Relaxed structures from a DFT study of interstitial H near the interface of pseudomorphic Al0.25Ga0.75N on GaN(0001)

They can include metastable forms and reference structures, such as a clean host or a free molecule. Learned potentials proposed many of the starting structures, and made any amorphous part.

A periodic cell (Al20Ga140HN160, net moment 1 μB), relaxed in r2SCAN:
321
Lattice="12.7344 0 0 0 11.0283 0 0 0 25.7721" pbc="T T T"
N 6.373 7.344 0.648
N 3.182 1.829 0.659
N 6.367 1.831 0.705
N 9.55 1.834 0.658
N 12.733 1.836 0.704
N 1.587 4.59 0.703
N 4.776 4.555 0.683
N 7.958 4.59 0.703
N 11.143 4.591 0.704
N 3.179 7.345 0.695
N 12.733 7.349 0.659
N 9.551 7.352 0.704
N 1.591 10.102 0.706
N 4.773 10.098 0.711
N 7.961 10.103 0.706
N 11.14 10.105 0.705
Ga 4.781 6.388 1.181
Ga 1.592 0.918 1.328
Ga 4.769 0.915 1.329
Ga 7.967 0.918 1.328
Ga 11.136 0.918 1.331
Ga 3.171 3.657 1.316
Ga 6.377 3.663 1.329
Ga 9.553 3.664 1.329
Ga 12.729 3.67 1.341
Ga 1.578 6.43 1.323
Ga 7.962 6.43 1.324
Ga 11.147 6.431 1.327
Ga 3.175 9.187 1.337
Ga 6.374 9.182 1.325
Ga 9.553 9.187 1.344
Ga 12.73 9.181 1.332
H 4.764 7.564 2.922
N 4.779 6.579 3.234
N 1.595 0.928 3.286
N 4.772 0.922 3.289
N 7.958 0.929 3.286
N 11.14 0.92 3.287
N 3.185 3.698 3.279
N 6.362 3.702 3.287
N 9.552 3.671 3.286
N 12.731 3.673 3.293
N 1.559 6.424 3.285
N 7.986 6.424 3.285
N 11.144 6.429 3.284
N 0 9.19 3.29
N 3.182 9.177 3.303
N 6.369 9.177 3.295
N 9.55 9.192 3.297
Ga 3.181 1.838 3.934
Ga 6.367 1.838 3.93
Ga 9.554 1.838 3.935
Ga 12.729 1.837 3.931
Ga 4.772 4.534 3.948
Ga 1.574 4.59 3.937
Ga 7.976 4.591 3.937
Ga 11.14 4.593 3.932
Ga 9.574 7.357 3.935
Ga 12.709 7.357 3.938
Ga 1.583 10.123 3.931
Ga 4.776 10.116 3.945
Ga 7.965 10.124 3.931
Ga 11.142 10.115 3.932
Ga 3.043 7.373 4.01
Ga 6.502 7.375 4.009
N 9.55 1.842 5.886
N 12.732 1.841 5.884
N 3.184 1.85 5.883
N 6.364 1.85 5.881
N 1.587 4.601 5.887
N 4.773 4.622 5.868
N 7.961 4.601 5.887
N 11.141 4.6 5.885
N 3.169 7.357 5.918
N 6.378 7.358 5.918
N 9.551 7.357 5.888
N 12.731 7.357 5.89
N 1.591 10.117 5.885
N 4.774 10.115 5.892
N 7.957 10.117 5.885
N 11.141 10.113 5.885
Ga 1.588 0.927 6.529
Ga 4.774 0.93 6.53
Ga 7.958 0.928 6.528
Ga 11.141 0.922 6.529
Ga 3.175 3.685 6.531
Ga 6.372 3.685 6.531
Ga 9.554 3.677 6.531
Ga 12.728 3.676 6.531
Ga 4.774 6.449 6.54
Ga 11.14 6.436 6.534
Ga 3.178 9.21 6.545
Ga 6.37 9.21 6.545
Ga 9.551 9.197 6.53
Ga 12.731 9.197 6.531
Ga 1.571 6.429 6.554
Ga 7.976 6.43 6.553
N 1.592 0.925 8.48
N 4.775 0.925 8.48
N 7.957 0.925 8.48
N 11.142 0.923 8.48
N -0.001 3.68 8.484
N 3.185 3.684 8.478
N 6.364 3.684 8.48
N 9.55 3.68 8.482
N 1.588 6.436 8.494
N 4.774 6.439 8.483
N 7.961 6.436 8.493
N 11.142 6.437 8.484
N 0 9.195 8.482
N 3.183 9.197 8.491
N 6.367 9.197 8.489
N 9.549 9.195 8.484
Ga 3.183 1.843 9.12
Ga 6.366 1.842 9.122
Ga 9.55 1.842 9.12
Ga 12.733 1.84 9.122
Ga 1.59 4.597 9.128
Ga 4.773 4.601 9.127
Ga 7.961 4.597 9.128
Ga 11.14 4.599 9.124
Ga 3.181 7.357 9.129
Ga 6.368 7.358 9.126
Ga 9.553 7.357 9.129
Ga 12.73 7.359 9.127
Ga 1.587 10.117 9.126
Ga 4.776 10.118 9.129
Ga 7.959 10.117 9.126
Ga 11.143 10.115 9.123
N 3.182 1.842 11.07
N 6.366 1.84 11.075
N 9.55 1.841 11.071
N 12.733 1.838 11.076
N 1.593 4.598 11.079
N 4.772 4.6 11.078
N 7.96 4.599 11.079
N 11.139 4.599 11.078
N 3.182 7.353 11.079
N 6.366 7.356 11.074
N 9.55 7.353 11.08
N 12.732 7.356 11.075
N 1.588 10.115 11.078
N 4.776 10.115 11.08
N 7.956 10.115 11.078
N 11.143 10.114 11.076
Ga 1.592 0.924 11.716
Ga 4.772 0.924 11.717
Ga 7.959 0.924 11.716
Ga 11.14 0.923 11.716
Ga 3.182 3.677 11.718
Ga 6.366 3.679 11.707
Ga 9.55 3.676 11.717
Ga 12.732 3.678 11.706
Ga 1.588 6.437 11.718
Ga 4.776 6.438 11.719
Ga 7.957 6.437 11.718
Ga 11.143 6.437 11.719
Ga 3.182 9.194 11.707
Ga 6.366 9.192 11.718
Ga 9.55 9.194 11.707
Ga 12.732 9.192 11.718
N 1.622 0.939 13.675
N 4.743 0.939 13.675
N 7.989 0.939 13.675
N 11.11 0.938 13.674
N 3.183 3.642 13.676
N 9.55 3.641 13.675
N -0.001 3.677 13.652
N 6.366 3.678 13.652
N 1.56 6.452 13.676
N 4.806 6.452 13.676
N 7.927 6.452 13.676
N 11.173 6.452 13.677
N -0.001 9.156 13.676
N 3.182 9.192 13.652
N 6.366 9.156 13.676
N 9.55 9.192 13.652
Ga -0.001 1.839 14.29
Al 3.183 1.839 14.278
Ga 6.366 1.84 14.29
Al 9.55 1.839 14.277
Ga 1.59 4.596 14.29
Ga 4.775 4.596 14.291
Ga 7.958 4.596 14.29
Ga 11.142 4.596 14.29
Al -0.001 7.354 14.278
Ga 3.183 7.354 14.291
Al 6.366 7.354 14.278
Ga 9.55 7.354 14.29
Ga 1.591 10.111 14.29
Ga 4.774 10.111 14.29
Ga 7.958 10.111 14.29
Ga 11.141 10.111 14.29
N 3.183 1.838 16.171
N 9.55 1.838 16.17
N -0.001 1.873 16.245
N 6.366 1.874 16.246
N 1.56 4.577 16.246
N 4.805 4.577 16.247
N 7.927 4.577 16.246
N 11.172 4.577 16.246
N -0.001 7.352 16.171
N 3.183 7.388 16.247
N 6.366 7.352 16.171
N 9.55 7.388 16.246
N 1.622 10.091 16.246
N 4.743 10.091 16.246
N 7.989 10.091 16.246
N 11.11 10.091 16.246
Ga 1.597 0.922 16.847
Ga 4.768 0.922 16.847
Ga 7.964 0.922 16.847
Ga 11.135 0.922 16.847
Ga 3.182 3.668 16.847
Al 6.366 3.675 16.844
Ga 9.55 3.668 16.846
Al 12.733 3.675 16.843
Ga 1.585 6.436 16.847
Ga 4.78 6.436 16.848
Ga 7.952 6.436 16.847
Ga 11.148 6.436 16.846
Ga -0.001 9.183 16.847
Al 3.182 9.19 16.843
Ga 6.366 9.183 16.847
Al 9.55 9.19 16.843
N 6.366 3.674 18.735
N 12.733 3.674 18.734
N 3.182 9.188 18.735
N 9.55 9.188 18.734
N 1.623 0.936 18.804
N 4.741 0.936 18.803
N 7.991 0.936 18.804
N 11.108 0.936 18.804
N 3.183 3.635 18.805
N 9.55 3.635 18.803
N 1.558 6.45 18.805
N 4.808 6.45 18.806
N 7.925 6.45 18.805
N 11.175 6.45 18.803
N 6.366 9.15 18.805
N -0.001 9.15 18.804
Ga -0.001 1.842 19.405
Al 3.182 1.835 19.403
Ga 6.367 1.841 19.404
Al 9.55 1.836 19.404
Ga 1.584 4.589 19.403
Ga 4.78 4.589 19.405
Ga 7.953 4.589 19.403
Ga 11.147 4.59 19.404
Ga 3.182 7.357 19.405
Al 6.367 7.35 19.405
Ga 9.551 7.357 19.404
Al 12.733 7.35 19.403
Ga 1.596 10.104 19.405
Ga 4.769 10.104 19.404
Ga 7.964 10.104 19.404
Ga 11.136 10.104 19.405
N 3.182 1.832 21.293
N 9.55 1.834 21.293
N 6.367 7.349 21.296
N 12.732 7.349 21.292
N -0.001 1.872 21.363
N 6.367 1.87 21.363
N 1.556 4.572 21.362
N 4.807 4.571 21.366
N 7.926 4.572 21.362
N 11.174 4.573 21.363
N 3.182 7.387 21.366
N 9.551 7.387 21.362
N 1.623 10.087 21.363
N 4.741 10.087 21.363
N 7.992 10.087 21.363
N 11.109 10.087 21.363
Ga 1.596 0.918 21.964
Ga 4.768 0.918 21.964
Ga 7.966 0.919 21.964
Ga 11.135 0.919 21.964
Ga 3.179 3.662 21.958
Al 6.37 3.67 21.959
Ga 9.551 3.664 21.963
Al 12.732 3.672 21.964
Ga 1.581 6.432 21.96
Ga 4.781 6.433 21.961
Ga 7.955 6.432 21.96
Ga 11.148 6.433 21.963
Al 3.182 9.188 21.963
Ga 6.367 9.181 21.962
Al 9.55 9.187 21.965
Ga 12.732 9.179 21.964
N 1.624 0.933 23.922
N 4.74 0.933 23.924
N 7.995 0.934 23.922
N 11.107 0.934 23.922
N 3.177 3.626 23.917
N 9.551 3.631 23.921
N 6.372 3.666 23.853
N 12.732 3.671 23.858
N 1.551 6.447 23.918
N 4.809 6.446 23.928
N 7.928 6.447 23.918
N 11.177 6.449 23.922
N 6.367 9.148 23.921
N 12.733 9.146 23.922
N 3.182 9.189 23.858
N 9.55 9.186 23.859
Al 3.18 1.829 24.529
Ga 6.369 1.833 24.52
Al 9.551 1.833 24.531
Ga 12.732 1.838 24.522
Ga 1.583 4.587 24.518
Ga 4.778 4.57 24.491
Ga 7.958 4.588 24.518
Ga 11.145 4.589 24.522
Al 12.731 7.349 24.53
Ga 3.172 7.356 24.504
Al 6.376 7.351 24.514
Ga 9.553 7.353 24.521
Ga 1.591 10.103 24.522
Ga 4.771 10.102 24.523
Ga 7.965 10.103 24.521
Ga 11.138 10.104 24.523

A periodic cell (Al20Ga140HN160, charge -1), relaxed in r2SCAN:
321
Lattice="12.7344 0 0 0 11.0283 0 0 0 25.7721" pbc="T T T"
N 6.367 7.352 0.643
N 3.186 1.829 0.665
N 6.364 1.831 0.711
N 9.552 1.847 0.664
N 12.732 1.849 0.71
N 1.594 4.6 0.715
N 4.777 4.572 0.685
N 7.953 4.6 0.715
N 11.144 4.6 0.713
N 0.004 7.352 0.669
N 3.185 7.354 0.689
N 9.545 7.354 0.715
N 1.576 10.119 0.683
N 4.773 10.106 0.687
N 7.977 10.119 0.682
N 11.14 10.113 0.707
Ga 1.594 0.923 1.338
Ga 7.966 0.922 1.338
Ga 11.137 0.928 1.34
Ga 3.186 3.662 1.341
Ga 9.547 3.679 1.344
Ga 4.78 6.418 1.31
Ga 11.147 6.443 1.347
Ga -0.001 9.187 1.338
Ga 3.17 9.198 1.321
Ga 6.38 9.191 1.309
Ga 9.55 9.193 1.35
Ga 4.769 0.902 1.361
Ga 0.002 3.685 1.356
Ga 6.364 3.668 1.353
Ga 1.603 6.446 1.363
Ga 7.936 6.446 1.363
N 4.777 6.345 3.223
N 3.109 9.232 3.23
N 6.441 9.23 3.221
N 1.578 0.933 3.291
N 4.773 0.874 3.311
N 7.975 0.933 3.291
N 11.14 0.93 3.295
N 3.176 3.648 3.294
N 6.373 3.65 3.301
N 0.001 3.692 3.305
N 9.549 3.69 3.297
N 11.144 6.445 3.299
N 1.624 6.455 3.312
N 7.922 6.455 3.313
N 9.565 9.193 3.298
N 12.719 9.191 3.291
Ga 3.192 1.811 3.934
Ga 6.358 1.81 3.931
Ga -0.001 1.853 3.93
Ga 9.55 1.853 3.934
Ga 1.608 4.614 3.93
Ga 4.774 4.568 3.916
Ga 7.944 4.614 3.931
Ga 11.141 4.609 3.933
Ga 0.02 7.354 3.934
Ga 9.53 7.353 3.93
Ga 1.572 10.12 3.916
Ga 7.976 10.12 3.916
Ga 11.143 10.114 3.931
Ga 3.291 7.412 3.964
Ga 6.259 7.413 3.966
Ga 4.776 9.984 3.963
H 4.776 8.27 4.594
N 3.179 1.848 5.894
N 6.371 1.847 5.893
N 9.552 1.837 5.891
N 12.732 1.837 5.889
N 1.584 4.591 5.891
N 4.775 4.6 5.883
N 7.967 4.591 5.892
N 11.142 4.596 5.892
N 3.142 7.33 5.946
N 6.408 7.33 5.947
N 9.557 7.353 5.891
N 12.727 7.354 5.893
N 1.593 10.11 5.883
N 7.956 10.11 5.883
N 11.142 10.11 5.89
N 4.775 10.159 5.946
Ga 1.595 0.918 6.519
Ga 4.775 0.943 6.538
Ga 7.954 0.917 6.519
Ga 11.142 0.917 6.52
Ga -0.001 3.674 6.521
Ga 3.182 3.685 6.518
Ga 6.368 3.685 6.518
Ga 9.551 3.674 6.521
Ga 1.573 6.424 6.538
Ga 4.775 6.446 6.523
Ga 7.978 6.424 6.538
Ga 11.142 6.437 6.521
Ga 0.004 9.191 6.519
Ga 3.192 9.186 6.523
Ga 6.357 9.186 6.523
Ga 9.546 9.191 6.518
N 1.591 0.921 8.481
N 4.775 0.934 8.501
N 7.958 0.921 8.481
N 11.142 0.919 8.48
N 3.181 3.681 8.482
N 6.369 3.681 8.484
N 9.552 3.675 8.482
N 12.732 3.675 8.484
N 1.58 6.428 8.501
N 4.775 6.433 8.49
N 7.97 6.428 8.501
N 11.142 6.434 8.483
N -0.001 9.191 8.481
N 3.181 9.193 8.493
N 6.369 9.194 8.49
N 9.55 9.191 8.483
Ga -0.001 1.836 9.112
Ga 3.181 1.845 9.115
Ga 6.369 1.843 9.117
Ga 9.551 1.838 9.11
Ga 1.59 4.594 9.119
Ga 4.774 4.598 9.114
Ga 7.962 4.594 9.119
Ga 11.141 4.597 9.113
Ga 3.18 7.351 9.109
Ga 6.37 7.352 9.107
Ga 9.554 7.353 9.119
Ga 12.73 7.354 9.117
Ga 1.591 10.111 9.113
Ga 4.776 10.116 9.109
Ga 7.957 10.111 9.113
Ga 11.143 10.11 9.111
N -0.001 1.837 11.073
N 3.181 1.841 11.073
N 6.369 1.839 11.078
N 9.551 1.839 11.068
N 1.593 4.596 11.079
N 4.773 4.596 11.076
N 7.962 4.596 11.079
N 11.14 4.598 11.074
N 3.182 7.351 11.075
N 6.368 7.353 11.069
N 9.553 7.353 11.079
N 12.732 7.355 11.074
N 1.587 10.113 11.075
N 4.777 10.113 11.074
N 7.958 10.113 11.075
N 11.145 10.112 11.072
Ga 1.592 0.922 11.708
Ga 4.773 0.922 11.705
Ga 7.961 0.922 11.708
Ga 11.14 0.921 11.706
Ga 3.183 3.676 11.71
Ga 6.367 3.678 11.699
Ga 9.551 3.675 11.708
Ga 12.733 3.677 11.697
Ga 1.59 6.436 11.706
Ga 4.777 6.436 11.704
Ga 7.957 6.436 11.706
Ga 11.144 6.435 11.71
Ga -0.001 9.191 11.709
Ga 3.183 9.192 11.693
Ga 6.366 9.19 11.704
Ga 9.551 9.193 11.697
N 6.366 3.678 13.649
N 12.733 3.677 13.647
N 3.182 9.192 13.645
N 9.551 9.193 13.647
N 1.622 0.939 13.671
N 4.744 0.939 13.669
N 7.99 0.939 13.671
N 11.111 0.938 13.669
N 3.183 3.642 13.672
N 9.551 3.641 13.671
N 1.56 6.453 13.67
N 4.806 6.453 13.669
N 7.928 6.453 13.67
N 11.173 6.452 13.672
N -0.001 9.157 13.671
N 6.367 9.156 13.669
Ga -0.001 1.84 14.284
Al 3.183 1.84 14.27
Ga 6.367 1.84 14.283
Al 9.551 1.84 14.271
Ga 1.591 4.597 14.283
Ga 4.775 4.598 14.283
Ga 7.959 4.597 14.283
Ga 11.142 4.596 14.284
Al 0 7.354 14.271
Ga 3.183 7.354 14.281
Al 6.367 7.354 14.269
Ga 9.55 7.354 14.283
Ga 1.592 10.111 14.283
Ga 4.775 10.111 14.281
Ga 7.958 10.111 14.283
Ga 11.142 10.111 14.284
N 3.183 1.84 16.165
N 9.551 1.84 16.165
N -0.001 1.876 16.24
N 6.367 1.875 16.24
N 1.56 4.579 16.24
N 4.806 4.579 16.24
N 7.928 4.579 16.24
N 11.173 4.579 16.241
N -0.001 7.354 16.165
N 3.183 7.39 16.239
N 6.367 7.354 16.164
N 9.55 7.39 16.24
N 1.622 10.093 16.24
N 4.744 10.093 16.238
N 7.99 10.093 16.24
N 11.111 10.093 16.241
Ga 1.597 0.924 16.843
Ga 4.769 0.924 16.842
Ga 7.965 0.924 16.843
Ga 11.136 0.924 16.845
Al -0.001 3.678 16.84
Ga 3.183 3.671 16.843
Al 6.367 3.678 16.839
Ga 9.55 3.671 16.845
Ga 1.585 6.438 16.843
Ga 4.781 6.439 16.843
Ga 7.952 6.438 16.843
Ga 11.148 6.438 16.844
Ga -0.001 9.185 16.844
Al 3.183 9.192 16.838
Ga 6.367 9.185 16.842
Al 9.55 9.192 16.839
N 6.367 3.678 18.729
N 12.733 3.678 18.73
N 3.182 9.192 18.728
N 9.55 9.191 18.729
N 1.623 0.94 18.798
N 4.742 0.94 18.797
N 7.992 0.94 18.799
N 11.109 0.94 18.799
N 3.182 3.639 18.798
N 9.551 3.64 18.799
N 1.557 6.453 18.798
N 4.808 6.454 18.798
N 7.926 6.453 18.798
N 11.175 6.453 18.799
N -0.001 9.153 18.799
N 6.367 9.153 18.798
Ga -0.001 1.847 19.407
Al 3.183 1.84 19.402
Ga 6.367 1.846 19.404
Al 9.551 1.84 19.406
Ga 1.585 4.593 19.406
Ga 4.78 4.592 19.406
Ga 7.953 4.593 19.406
Ga 11.148 4.594 19.409
Al -0.001 7.353 19.404
Ga 3.183 7.36 19.405
Al 6.367 7.353 19.403
Ga 9.551 7.36 19.406
Ga 1.596 10.108 19.405
Ga 4.769 10.107 19.404
Ga 7.965 10.108 19.405
Ga 11.136 10.108 19.406
N 3.183 1.839 21.287
N 9.551 1.841 21.291
N 6.368 7.352 21.288
N 12.733 7.353 21.29
N 6.367 1.877 21.357
N 12.733 1.879 21.361
N 1.557 4.577 21.36
N 4.808 4.575 21.359
N 7.926 4.577 21.359
N 11.175 4.579 21.364
N 3.182 7.391 21.358
N 9.551 7.391 21.359
N 1.622 10.092 21.359
N 4.742 10.092 21.357
N 7.993 10.092 21.359
N 11.109 10.093 21.359
Ga 1.598 0.926 21.968
Ga 4.768 0.925 21.967
Ga 7.965 0.927 21.968
Ga 11.135 0.925 21.972
Al -0.001 3.679 21.974
Ga 3.181 3.668 21.969
Al 6.368 3.676 21.969
Ga 9.55 3.671 21.974
Ga 1.583 6.437 21.969
Ga 4.781 6.437 21.966
Ga 7.953 6.437 21.969
Ga 11.149 6.439 21.975
Al 3.182 9.191 21.965
Ga 6.367 9.184 21.965
Al 9.552 9.19 21.968
Ga 12.732 9.182 21.968
N 1.625 0.945 23.917
N 4.74 0.942 23.915
N 7.995 0.945 23.917
N 11.107 0.942 23.924
N 3.178 3.633 23.919
N 9.55 3.64 23.926
N -0.001 3.68 23.863
N 6.371 3.673 23.856
N 1.554 6.453 23.918
N 4.81 6.45 23.914
N 7.926 6.453 23.918
N 11.177 6.456 23.927
N 12.73 9.148 23.918
N 3.18 9.192 23.85
N 6.369 9.152 23.913
N 9.554 9.188 23.855
Ga 0 1.847 24.534
Al 3.184 1.836 24.542
Ga 6.365 1.841 24.536
Al 9.55 1.842 24.542
Ga 1.589 4.596 24.539
Ga 4.779 4.585 24.521
Ga 7.952 4.596 24.539
Ga 11.146 4.596 24.538
Al 0.001 7.353 24.546
Ga 3.182 7.357 24.523
Al 6.368 7.352 24.531
Ga 9.547 7.357 24.539
Ga 1.589 10.111 24.519
Ga 4.771 10.109 24.522
Ga 7.968 10.111 24.519
Ga 11.138 10.108 24.532

A periodic cell (Al20Ga140HN160, charge -1), relaxed in r2SCAN:
321
Lattice="12.7344 0 0 0 11.0283 0 0 0 25.7721" pbc="T T T"
N 6.363 1.929 0.644
N 4.695 10.064 0.643
N 8.032 10.063 0.643
N 3.212 1.817 0.686
N 9.514 1.817 0.686
N 12.73 1.827 0.721
N 1.588 4.577 0.719
N 4.766 4.619 0.716
N 7.961 4.619 0.716
N 11.139 4.577 0.719
N 3.165 7.339 0.713
N 9.562 7.339 0.713
N 12.73 7.341 0.67
N 6.363 7.394 0.685
N 1.574 10.104 0.713
N 11.152 10.104 0.713
Ga 1.614 0.919 1.339
Ga 11.112 0.919 1.339
Ga 3.195 3.649 1.339
Ga 9.531 3.649 1.339
Ga 6.363 3.703 1.337
Ga 1.582 6.419 1.34
Ga 11.144 6.419 1.34
Ga 4.786 6.462 1.34
Ga 7.94 6.462 1.34
Ga 3.161 9.178 1.337
Ga 9.566 9.178 1.337
Ga 12.73 9.178 1.34
Ga 4.875 0.859 1.372
Ga 7.85 0.858 1.373
Ga 12.73 3.661 1.353
Ga 6.363 9.309 1.372
H 6.363 11.027 2.001
N 1.583 0.917 3.301
N 11.143 0.917 3.301
N 3.172 3.676 3.301
N 6.363 3.67 3.3
N 9.555 3.676 3.301
N 12.73 3.674 3.309
N 1.584 6.434 3.299
N 4.769 6.423 3.302
N 7.957 6.423 3.302
N 11.142 6.434 3.299
N 3.182 9.188 3.3
N 9.545 9.188 3.3
N 12.73 9.185 3.3
N 4.729 0.941 3.354
N 7.998 0.941 3.355
N 6.363 9.137 3.354
Ga 6.363 1.823 3.933
Ga 12.73 1.831 3.93
Ga 1.588 4.596 3.931
Ga 4.769 4.585 3.928
Ga 7.957 4.585 3.928
Ga 11.139 4.596 3.931
Ga 3.184 7.351 3.929
Ga 9.543 7.351 3.929
Ga 12.731 7.352 3.934
Ga 1.591 10.108 3.929
Ga 4.782 10.112 3.933
Ga 7.944 10.112 3.933
Ga 11.135 10.108 3.929
Ga 3.16 1.845 3.951
Ga 9.566 1.845 3.951
Ga 6.363 7.326 3.951
N 3.169 1.841 5.913
N 6.364 1.837 5.901
N 9.559 1.841 5.913
N 12.731 1.835 5.894
N 1.587 4.595 5.893
N 4.77 4.589 5.893
N 7.958 4.589 5.893
N 11.141 4.595 5.893
N 3.18 7.349 5.892
N 6.364 7.335 5.913
N 9.548 7.349 5.892
N 12.731 7.351 5.893
N 1.588 10.107 5.892
N 4.77 10.105 5.901
N 7.957 10.105 5.901
N 11.139 10.107 5.892
Ga 1.585 0.915 6.529
Ga 4.769 0.918 6.52
Ga 7.958 0.918 6.52
Ga 11.143 0.915 6.529
Ga 3.178 3.676 6.529
Ga 6.364 3.672 6.524
Ga 9.55 3.676 6.529
Ga 12.731 3.674 6.523
Ga 1.588 6.432 6.522
Ga 4.769 6.425 6.527
Ga 7.958 6.425 6.527
Ga 11.139 6.432 6.522
Ga 3.181 9.188 6.524
Ga 6.364 9.183 6.52
Ga 9.547 9.188 6.524
Ga 12.731 9.189 6.521
N 1.586 0.915 8.488
N 4.771 0.917 8.484
N 7.957 0.917 8.483
N 11.142 0.915 8.488
N 3.179 3.676 8.488
N 6.364 3.675 8.487
N 9.549 3.676 8.488
N 12.731 3.674 8.486
N 1.588 6.431 8.482
N 4.769 6.429 8.487
N 7.959 6.429 8.487
N 11.14 6.431 8.482
N 3.179 9.187 8.486
N 6.364 9.187 8.483
N 9.549 9.187 8.486
N 12.731 9.188 8.482
Ga 3.18 1.835 9.112
Ga 6.364 1.834 9.112
Ga 9.548 1.835 9.112
Ga 12.731 1.835 9.118
Ga 1.589 4.594 9.116
Ga 4.771 4.593 9.118
Ga 7.957 4.593 9.118
Ga 11.139 4.594 9.116
Ga 3.18 7.348 9.116
Ga 6.364 7.349 9.111
Ga 9.549 7.348 9.116
Ga 12.731 7.35 9.112
Ga 1.587 10.106 9.117
Ga 4.774 10.107 9.112
Ga 7.955 10.107 9.112
Ga 11.141 10.106 9.117
N 3.18 1.836 11.069
N 6.365 1.833 11.073
N 9.549 1.836 11.069
N 12.732 1.834 11.076
N 1.591 4.595 11.075
N 4.771 4.594 11.076
N 7.959 4.594 11.076
N 11.138 4.595 11.075
N 3.18 7.347 11.075
N 6.365 7.349 11.068
N 9.549 7.347 11.075
N 12.732 7.35 11.068
N 1.586 10.108 11.075
N 4.775 10.108 11.073
N 7.954 10.108 11.073
N 11.143 10.108 11.075
Ga 1.591 0.918 11.71
Ga 4.771 0.918 11.708
Ga 7.958 0.918 11.708
Ga 11.138 0.918 11.71
Ga 3.18 3.672 11.709
Ga 6.364 3.673 11.699
Ga 9.549 3.672 11.709
Ga 12.732 3.675 11.7
Ga 1.587 6.432 11.71
Ga 4.774 6.432 11.709
Ga 7.955 6.432 11.709
Ga 11.142 6.432 11.71
Ga 3.181 9.188 11.698
Ga 6.364 9.186 11.707
Ga 9.548 9.188 11.698
Ga 12.732 9.186 11.71
N 6.364 3.674 13.646
N 12.732 3.674 13.647
N 3.181 9.188 13.646
N 9.548 9.188 13.646
N 1.62 0.935 13.67
N 4.742 0.935 13.669
N 7.988 0.935 13.669
N 11.109 0.935 13.67
N 3.18 3.638 13.67
N 9.549 3.638 13.67
N 1.558 6.449 13.67
N 4.804 6.449 13.67
N 7.926 6.449 13.67
N 11.171 6.449 13.67
N 6.365 9.153 13.668
N 12.732 9.152 13.671
Al 3.181 1.836 14.272
Ga 6.365 1.836 14.285
Al 9.549 1.836 14.272
Ga 12.732 1.837 14.286
Ga 1.589 4.593 14.287
Ga 4.773 4.593 14.285
Ga 7.956 4.593 14.285
Ga 11.141 4.593 14.287
Ga 3.181 7.351 14.285
Al 6.365 7.351 14.271
Ga 9.549 7.351 14.285
Al 12.732 7.35 14.274
Ga 1.589 10.107 14.286
Ga 4.773 10.107 14.284
Ga 7.957 10.107 14.284
Ga 11.14 10.107 14.286
N 3.181 1.837 16.164
N 9.549 1.837 16.164
N 6.365 1.872 16.239
N 12.732 1.873 16.24
N 1.558 4.575 16.241
N 4.803 4.575 16.239
N 7.926 4.575 16.239
N 11.172 4.575 16.241
N 12.732 7.35 16.166
N 3.18 7.386 16.24
N 6.365 7.35 16.163
N 9.549 7.386 16.24
N 1.62 10.09 16.24
N 4.741 10.089 16.239
N 7.988 10.09 16.239
N 11.109 10.09 16.24
Ga 1.595 0.921 16.847
Ga 4.766 0.921 16.845
Ga 7.963 0.921 16.845
Ga 11.134 0.921 16.847
Ga 3.181 3.667 16.847
Al 6.364 3.675 16.842
Ga 9.549 3.667 16.847
Al 12.732 3.674 16.845
Ga 1.583 6.434 16.848
Ga 4.779 6.435 16.845
Ga 7.95 6.435 16.845
Ga 11.147 6.434 16.848
Al 3.18 9.188 16.841
Ga 6.364 9.181 16.845
Al 9.549 9.188 16.841
Ga 12.732 9.181 16.847
N 6.364 3.677 18.73
N 12.731 3.673 18.734
N 3.179 9.187 18.729
N 9.55 9.187 18.729
N 1.621 0.937 18.799
N 4.738 0.937 18.797
N 7.99 0.937 18.797
N 11.108 0.937 18.799
N 3.18 3.636 18.799
N 9.549 3.636 18.799
N 1.555 6.448 18.801
N 11.174 6.449 18.801
N 4.805 6.451 18.796
N 7.923 6.451 18.796
N 6.364 9.15 18.796
N 12.731 9.148 18.799
Al 3.179 1.837 19.407
Ga 6.364 1.845 19.406
Al 9.549 1.837 19.407
Ga 12.732 1.842 19.415
Ga 1.583 4.588 19.414
Ga 4.777 4.592 19.409
Ga 7.952 4.592 19.409
Ga 11.146 4.588 19.415
Al 6.364 7.349 19.405
Al 12.732 7.349 19.41
Ga 3.181 7.355 19.408
Ga 9.548 7.355 19.408
Ga 1.593 10.105 19.408
Ga 4.766 10.104 19.405
Ga 7.963 10.104 19.405
Ga 11.136 10.105 19.408
N 3.178 1.838 21.29
N 9.551 1.838 21.29
N 6.364 7.348 21.287
N 12.731 7.348 21.295
N 6.364 1.879 21.355
N 12.731 1.872 21.368
N 1.555 4.571 21.368
N 4.801 4.578 21.36
N 7.927 4.578 21.36
N 11.173 4.571 21.368
N 3.179 7.383 21.358
N 9.549 7.383 21.358
N 1.618 10.091 21.359
N 4.736 10.087 21.354
N 7.992 10.087 21.354
N 11.11 10.09 21.359
Ga 1.598 0.921 21.981
Ga 4.764 0.922 21.966
Ga 7.963 0.922 21.966
Ga 11.13 0.921 21.981
Ga 3.182 3.664 21.981
Al 6.364 3.683 21.963
Ga 9.545 3.664 21.981
Al 12.731 3.671 21.98
Ga 1.582 6.432 21.977
Ga 4.781 6.438 21.979
Ga 7.947 6.438 21.979
Ga 11.146 6.432 21.977
Al 3.174 9.185 21.962
Ga 6.364 9.18 21.965
Al 9.553 9.185 21.962
Ga 12.731 9.18 21.976
N 6.363 3.699 23.841
N 3.161 9.177 23.839
N 9.565 9.177 23.839
N 1.628 0.937 23.933
N 4.738 0.937 23.906
N 7.989 0.937 23.907
N 11.099 0.936 23.933
N 3.185 3.629 23.933
N 9.542 3.629 23.933
N 12.731 3.668 23.869
N 1.552 6.443 23.929
N 11.175 6.443 23.929
N 4.809 6.461 23.93
N 7.918 6.461 23.93
N 12.73 9.143 23.926
N 6.363 9.151 23.905
Ga 12.731 1.834 24.544
Ga 6.364 1.86 24.507
Ga 1.587 4.582 24.541
Ga 4.779 4.599 24.539
Ga 7.948 4.599 24.539
Ga 11.14 4.582 24.541
Al 12.731 7.344 24.545
Ga 3.177 7.355 24.536
Ga 9.55 7.355 24.536
Ga 1.592 10.101 24.536
Ga 4.754 10.098 24.505
Ga 7.973 10.098 24.506
Ga 11.135 10.101 24.536
Al 3.196 1.827 24.564
Al 9.531 1.827 24.565
Al 6.364 7.371 24.563
